Relaxed structures from a DFT study of cleavage through a sheet of P on Co sites in the (0001) plane of Co (P63/mmc); 4.78 P per nm² or 1 per 4 primitive cells of the plane, neutral cell, cut between atomic planes 1.98 Å apart

They can include metastable forms, forms that only their symmetry keeps from distorting, and reference structures, such as a clean host or a free molecule. Many lattices were held, and may come from another functional. Learned potentials proposed many of the starting structures, and made any amorphous part.

A slab (31 Co and 1 P atoms, net moment 48.5 μB), relaxed in PBEsol with the first 8 atoms held:
32
Lattice="4.9146 0 0 2.4573 4.2562 0 0 0 26.4" pbc="T T F"
Co 1.228 0.709 12.203
Co 3.686 0.709 12.203
Co 2.457 2.838 12.203
Co 4.914 2.838 12.203
Co 2.457 1.419 14.188
Co 4.914 1.419 14.188
Co 3.686 3.547 14.188
Co 6.143 3.547 14.188
Co 2.457 1.419 6.295
Co 4.914 1.419 6.295
Co 3.686 3.547 6.296
Co 6.143 3.547 6.295
Co 1.228 0.709 8.224
Co 3.686 0.709 8.222
Co 2.457 2.838 8.224
Co 4.914 2.838 8.224
Co 2.457 1.419 10.235
Co 4.914 1.418 10.235
Co 3.686 3.547 10.234
Co 6.143 3.547 10.235
Co 1.23 0.715 16.164
Co 3.686 0.709 16.169
Co 2.451 2.836 16.164
Co 4.919 2.833 16.164
Co 2.458 1.424 18.15
Co 4.918 1.415 18.15
Co 3.686 3.547 18.135
Co 6.138 3.545 18.15
P 3.686 0.709 20.044
Co 1.256 0.706 20.096
Co 4.897 2.815 20.096
Co 2.446 2.863 20.096

A periodic cell of the crystal with a sheet of the guest (Co31P, net moment 47 μB), relaxed in PBEsol with its height free:
{"group": "P-6m2", "cell": {"a": 4.915, "c": 15.843}, "sites": [["Co", "1c", "1/3", "2/3", 0], ["Co", "2h", "1/3", "2/3", 0.2505], ["Co", "2i", "2/3", "1/3", 0.1255], ["Co", "2i", "2/3", "1/3", 0.3743], ["Co", "3j", 0.3332, 0.1666, 0], ["Co", "3k", 0.3369, 0.1685, 0.5], ["Co", "6n", 0.1665, 0.3331, 0.1251], ["Co", "6n", 0.1675, 0.335, 0.3754], ["Co", "6n", 0.3319, 0.166, 0.2507], ["P", "1d", "1/3", "2/3", 0.5]]}
